Relaxed structures: amorphous Fe65P22B13

A learned potential made each cell by melting and quenching, and DFT then relaxed it at 0 K.

A cell of the glass, with its volume free (B13Fe63P21), relaxed in r2SCAN:
97
Lattice="10.2074 0 0 0 10.2074 0 0 0 10.2074" pbc="T T T"
P 3.888 7.834 0.049
Fe 3.12 3.495 0.211
Fe 5.895 3.529 0.278
P 9.478 4.82 0.299
Fe 1.475 5.841 0.337
Fe 1.635 8.578 0.318
P 4.507 1.579 0.392
Fe 4.556 5.705 0.542
Fe 9.532 7.368 0.587
Fe 7.515 5.915 0.835
Fe 8.646 2.068 0.978
P 1.104 0.759 1.083
Fe 4.281 9.593 1.231
Fe 0.914 3.521 1.353
B 6.228 9.286 1.601
B 7.491 0.336 1.67
Fe 9.43 9.898 1.701
Fe 2.995 1.435 1.961
B 5.961 5.132 1.999
P 1.181 7.141 2.227
Fe 5.68 1.096 2.326
Fe 4.554 3.538 2.335
Fe 7.345 3.65 2.288
Fe 3.445 7.496 2.278
B 8.117 7.215 2.378
Fe 9.542 5.509 2.474
Fe 5.987 7.315 2.538
Fe 1.598 9.401 2.59
Fe 2.441 5.277 2.652
B 4.491 5.668 2.796
B 7.449 5.669 2.921
Fe 0.644 1.688 3.011
P 9.459 3.316 3.053
P 2.402 3.074 3.202
Fe 9.707 8.02 3.229
Fe 7.47 9.18 3.275
P 3.632 9.893 3.338
Fe 8.138 1.433 3.351
P 6.13 2.672 3.915
P 9.782 10.153 3.895
Fe 5.992 4.92 4.114
Fe 3.922 1.713 4.462
Fe 1.991 7.755 4.496
Fe 4.275 6.851 4.586
Fe 7.739 6.94 4.59
Fe 3.722 4.221 4.7
Fe 8.282 4.312 4.722
Fe 10.048 6.224 4.727
Fe 1.692 0.276 4.759
Fe 6.112 0.528 4.814
P 5.912 8.472 4.835
Fe 9.739 2.214 5.147
P 1.797 5.368 5.299
Fe 1.822 2.98 5.442
Fe 3.879 9.314 5.432
P 8.027 0.891 5.639
Fe 10.028 8.838 5.689
Fe 5.739 3.029 6.105
P 5.218 5.277 6.142
B 1.975 9.029 6.241
Fe 7.63 8.961 6.311
B 3.7 2.693 6.411
P 4.75 0.852 6.479
Fe 0.036 4.548 6.605
P 8.812 6.929 6.607
B 3.126 7.726 6.577
Fe 3.246 5.709 6.833
Fe 2.557 0.883 6.895
Fe 7.35 5.172 6.864
Fe 0.964 7.128 6.91
B 0.432 2.484 6.972
Fe 8.422 2.999 7.022
Fe 5.194 7.524 6.98
Fe 9.49 0.718 7.315
Fe 6.728 1.009 7.414
Fe 2.283 3.18 7.891
B 6.509 2.974 8.034
P 6.422 9.141 8.149
Fe 1.26 9.405 8.125
B 1.039 1.382 8.189
Fe 9.186 8.497 8.236
Fe 5.035 4.417 8.318
Fe 4.544 2.069 8.38
Fe 3.973 9.429 8.405
Fe 9.482 5.908 8.538
Fe 2.662 7.327 8.588
P 2.957 5.149 8.912
P 8.007 1.776 9.036
B 0.677 7.438 9.018
Fe 0.082 3.102 9.084
P 6.435 5.997 9.099
Fe 7.787 4.105 9.219
Fe 9.965 0.492 9.595
Fe 2.453 1.087 9.582
Fe 6.103 8.041 10.05
Fe 6.384 0.377 10.056
P 8.228 9.164 10.193

A cell of the glass, with its volume free (B13Fe67P23), relaxed in r2SCAN:
103
Lattice="10.4486 0 0 0 10.4486 0 0 0 10.4486" pbc="T T T"
P 7.678 0.005 0.061
Fe 1.894 0.998 0.318
B 6.681 2.947 0.336
Fe 9.237 8.676 0.332
Fe 8.586 3.844 0.41
Fe 1.355 7.364 0.379
Fe 8.175 6.295 0.462
Fe 5.834 1.138 0.565
P 0.838 9.53 0.61
B 6.1 6.922 0.663
Fe 4.617 3.311 0.824
P 0.394 5.423 0.889
Fe 0.417 3.057 1.011
Fe 2.74 5.014 1.053
P 2.565 2.803 1.586
Fe 8.113 1.786 1.652
P 4.477 10.29 1.775
Fe 2.556 9.274 1.963
Fe 4.99 5.665 2.058
P 2.895 7.054 2.076
Fe 4.933 8.073 2.116
Fe 0.018 0.568 2.172
Fe 9.809 7.237 2.234
Fe 6.806 9.909 2.241
Fe 6.438 3.499 2.374
Fe 7.263 7.582 2.355
P 7.593 5.388 2.48
Fe 9.673 4.785 2.587
P 8.951 9.408 2.756
Fe 2.656 1.126 2.985
Fe 5.413 1.499 3.076
P 9.825 2.594 3.089
Fe 3.97 3.514 3.433
Fe 1.433 3.905 3.375
P 1.287 9.984 3.622
B 0.108 6.041 3.892
Fe 3.564 5.864 4.038
Fe 4.361 9.702 3.983
Fe 8.032 3.64 4.209
Fe 2.262 7.888 4.234
Fe 6.118 5.448 4.302
Fe 8.573 6.396 4.326
P 6.466 10.328 4.362
B 3.988 1.231 4.48
B 5.814 3.314 4.484
B 2.617 2.362 4.694
Fe 6.347 8.006 4.677
B 1.59 5.918 4.765
P 8.788 8.503 4.88
Fe 0.519 2.162 5.114
Fe 6.863 1.776 5.237
Fe 10.207 4.553 5.268
B 1.044 9.165 5.273
B 4.52 4.448 5.355
Fe 2.401 0.411 5.515
P 8.968 1.255 5.633
Fe 2.392 4.182 5.567
Fe 0.199 7.286 5.646
P 4.119 8.085 5.571
Fe 4.342 2.397 6.041
P 7.942 5.293 6.077
Fe 7.638 9.955 6.232
Fe 4.964 10.378 6.282
B 2.257 2.32 6.481
Fe 6.191 3.981 6.532
Fe 5.356 6.284 6.525
Fe 2.747 6.508 6.635
Fe 10.055 9.566 6.601
Fe 8.568 3.188 6.709
Fe 8.045 7.407 6.858
Fe 2.267 8.936 6.871
P 0.793 5.525 7.093
P 6.46 1.844 7.287
Fe 3.676 4.217 7.515
Fe 0.905 3.416 7.552
P 6.459 8.724 7.606
Fe 3.187 0.825 7.799
Fe 9.724 1.202 7.784
Fe 4.373 8.333 7.986
Fe 0.334 7.545 8.113
B 5.531 4.962 8.326
Fe 7.683 4.996 8.379
B 4.183 6.179 8.365
Fe 5.796 0.211 8.644
Fe 8.566 9.527 8.559
Fe 0.937 9.803 8.739
P 1.228 1.605 8.762
P 9.382 3.303 8.752
Fe 5.314 2.925 8.916
P 2.466 7.798 8.913
Fe 6.29 6.915 8.963
P 8.765 7.095 8.955
Fe 2.147 5.537 9.08
Fe 7.679 1.951 9.265
Fe 10.174 5.297 9.258
B 4.146 4.799 9.61
Fe 2.672 3.207 9.656
P 4.011 1.312 9.866
Fe 9.817 0.948 10.244
Fe 3.652 9.478 10.155
Fe 6.011 8.867 10.35
Fe 6.162 4.921 10.418
Fe 4.122 6.897 10.388

A cell of the glass, with its volume free (B13Fe63P21), relaxed in r2SCAN:
97
Lattice="10.2005 0 0 0 10.2005 0 0 0 10.2005" pbc="T T T"
Fe 1.903 2.544 0.069
Fe 10.062 3.663 0.063
Fe 4.302 5.752 0.084
Fe 2.863 9.097 0.064
Fe 4.344 3.178 0.154
P 6.865 9.471 0.376
Fe 6.687 4.307 0.712
Fe 0.656 9.833 0.725
P 2.126 7.096 0.916
Fe 5.19 8.204 0.905
Fe 6.66 1.692 0.979
B 9.544 8.278 0.951
Fe 2.241 4.838 1.055
B 0.23 1.676 1.258
P 8.947 5.169 1.503
Fe 7.784 7.645 1.65
Fe 8.556 10.194 1.686
Fe 2.348 1.075 1.83
P 5.78 6.324 1.798
P 4.121 9.887 1.785
B 3.058 3.015 1.89
Fe 8.708 2.8 2.034
Fe 0.243 6.836 2.209
Fe 4.719 4.252 2.269
Fe 2.197 8.723 2.427
Fe 4.764 1.734 2.485
B 6.555 3.104 2.627
B 9.986 8.825 2.556
Fe 1 2.984 2.683
Fe 3.706 6.707 2.784
Fe 7.199 5.069 2.914
Fe 0.298 0.581 3.167
P 1.466 5.066 3.213
P 7.119 9.01 3.384
Fe 7.359 1.347 3.53
Fe 4.816 8.871 3.61
Fe 9.5 4.812 3.654
B 9.543 2.683 4.03
Fe 3.039 2.667 4.084
Fe 2.689 0.188 4.161
Fe 8.475 7.279 4.16
P 4.13 5.027 4.266
B 2.851 8.025 4.328
Fe 0.728 8.279 4.253
P 5.277 0.811 4.507
Fe 5.481 3.23 4.472
Fe 8.792 9.827 4.692
Fe 7.786 3.542 4.846
P 6.811 5.867 4.948
Fe 2.31 6.134 4.909
P 0.121 6.401 5.124
Fe 0.563 1.682 5.337
B 8.673 1.697 5.277
Fe 0.555 4.057 5.55
Fe 4.716 6.843 5.513
P 4.013 9.063 5.701
P 0.685 9.765 5.829
Fe 6.785 1.245 6.095
P 2.362 2.714 6.311
Fe 3.793 4.311 6.31
Fe 8.668 5.384 6.341
Fe 2.049 8.1 6.406
Fe 2.55 0.537 6.591
Fe 9.425 8.122 6.59
P 5.394 2.856 6.665
P 7.48 9.373 6.845
Fe 6.331 4.809 6.917
P 2.809 6.08 7.042
Fe 9.247 0.535 7.075
Fe 7.134 7.119 7.108
Fe 0.662 6.098 7.232
Fe 8.489 2.811 7.261
P 5.29 0.695 7.719
Fe 0.919 2.148 7.938
Fe 3.729 9.173 7.939
P 0.031 4.221 8.028
Fe 4.752 6.407 8.008
Fe 3.694 2.301 8.108
B 8.893 6.738 8.182
B 4.561 4.237 8.348
Fe 0.935 9.493 8.271
B 0.221 7.628 8.403
Fe 6.023 8.704 8.569
Fe 6.202 2.837 8.713
Fe 2.409 4.476 8.727
Fe 7.406 0.677 8.772
Fe 8.091 4.808 8.759
Fe 2.235 7.175 8.904
B 5.962 4.928 9.049
P 2.448 0.709 9.1
Fe 8.786 8.718 9.277
B 4.264 7.783 9.425
Fe 9.705 1.126 9.508
Fe 6.925 6.746 9.695
P 8.103 2.687 9.796
Fe 4.857 0.592 9.982
Fe 9.879 6.423 10.052

A cell of the glass, with its volume free (B13Fe67P23), relaxed in r2SCAN:
103
Lattice="10.387 0 0 0 10.387 0 0 0 10.387" pbc="T T T"
Fe 7.166 10.291 0.061
Fe 6.082 2.516 0.183
Fe 8.301 6.112 0.448
P 1.916 6.179 0.419
B 2.602 9.964 0.428
Fe 3.75 7.894 0.511
Fe 1.379 8.291 0.527
Fe 9.442 8.559 0.461
P 7.233 8.06 0.645
P 9.261 0.379 0.92
Fe 10.369 2.462 0.875
P 5.092 0.267 1.022
Fe 2.508 1.637 1.086
P 4.028 3.42 1.127
B 9.701 4.557 1.096
P 6.228 5.603 1.252
Fe 1.784 4.094 1.38
P 8.074 3.093 1.581
Fe 0.156 6.258 1.774
Fe 0.928 10.346 2.049
Fe 3.813 5.584 2.109
Fe 6.775 1.232 2.348
Fe 5.97 3.745 2.317
Fe 5.928 8.97 2.26
Fe 3.456 9.736 2.317
B 4.28 7.742 2.546
P 0.091 8.323 2.57
Fe 4.374 1.739 2.705
Fe 8.168 5.36 2.79
Fe 2.266 7.506 2.849
Fe 8.243 7.706 2.75
Fe 9.143 1.374 2.898
P 0.831 2.088 3.115
Fe 10.382 4.138 3.085
B 1.688 5.361 3.204
Fe 5.807 6.573 3.24
B 2.493 1.011 3.306
P 7.741 9.86 3.295
Fe 2.632 3.374 3.617
B 5.725 0.056 3.889
Fe 7.841 3.278 3.874
P 4.688 4.144 4
Fe 1.731 9.566 4.233
Fe 9.592 9.336 4.283
Fe 0.37 6.735 4.379
Fe 4.358 8.571 4.487
Fe 5.786 2.151 4.598
Fe 3.212 5.861 4.614
Fe 3.884 0.615 4.909
P 9.291 4.879 4.974
B 2.246 7.66 4.965
Fe 7.603 6.323 5.14
Fe 6.863 8.736 5.089
Fe 7.84 0.869 5.173
Fe 9.847 2.672 5.159
Fe 1.731 1.674 5.278
Fe 1.197 4.541 5.385
P 5.306 6.513 5.444
B 9.024 7.841 5.373
B 5.879 0.152 5.649
P 10.223 0.526 5.598
P 7.429 3.066 6.067
P 3.466 2.876 6.179
Fe 5.32 4.256 6.161
B 1.679 6.4 6.267
P 2.671 9.673 6.307
Fe 0.944 8.371 6.47
Fe 3.475 7.439 6.625
B 7.927 7.746 6.707
Fe 9.794 6.514 6.92
Fe 9.192 9.332 6.851
Fe 5.525 1.738 7.047
Fe 4.758 9.57 7.041
Fe 8.925 1.752 7.294
Fe 1.446 3.016 7.317
Fe 3.12 4.979 7.282
Fe 6.03 7.458 7.29
Fe 9.588 4.136 7.391
Fe 3.161 1.109 7.498
B 1.022 5.182 7.485
Fe 6.982 9.971 7.586
Fe 0.866 0.367 7.665
Fe 7.072 3.616 8.1
P 5.048 4.119 8.466
Fe 1.906 6.846 8.507
P 8.171 5.529 8.574
P 4.226 7.172 8.697
P 0.222 8.595 8.739
P 7.184 1.553 8.842
Fe 8.08 7.931 8.791
Fe 2.774 9.216 8.772
Fe 9.031 0.051 8.997
P 0.13 2.211 8.961
Fe 4.941 0.682 9.209
Fe 6.131 5.994 9.339
Fe 3.45 2.816 9.385
Fe 1.234 4.272 9.405
B 2.767 0.82 9.488
Fe 10.216 6.296 9.472
Fe 5.615 8.759 9.508
Fe 8.854 3.694 9.837
Fe 3.692 5.271 9.893
Fe 0.795 0.206 10.023
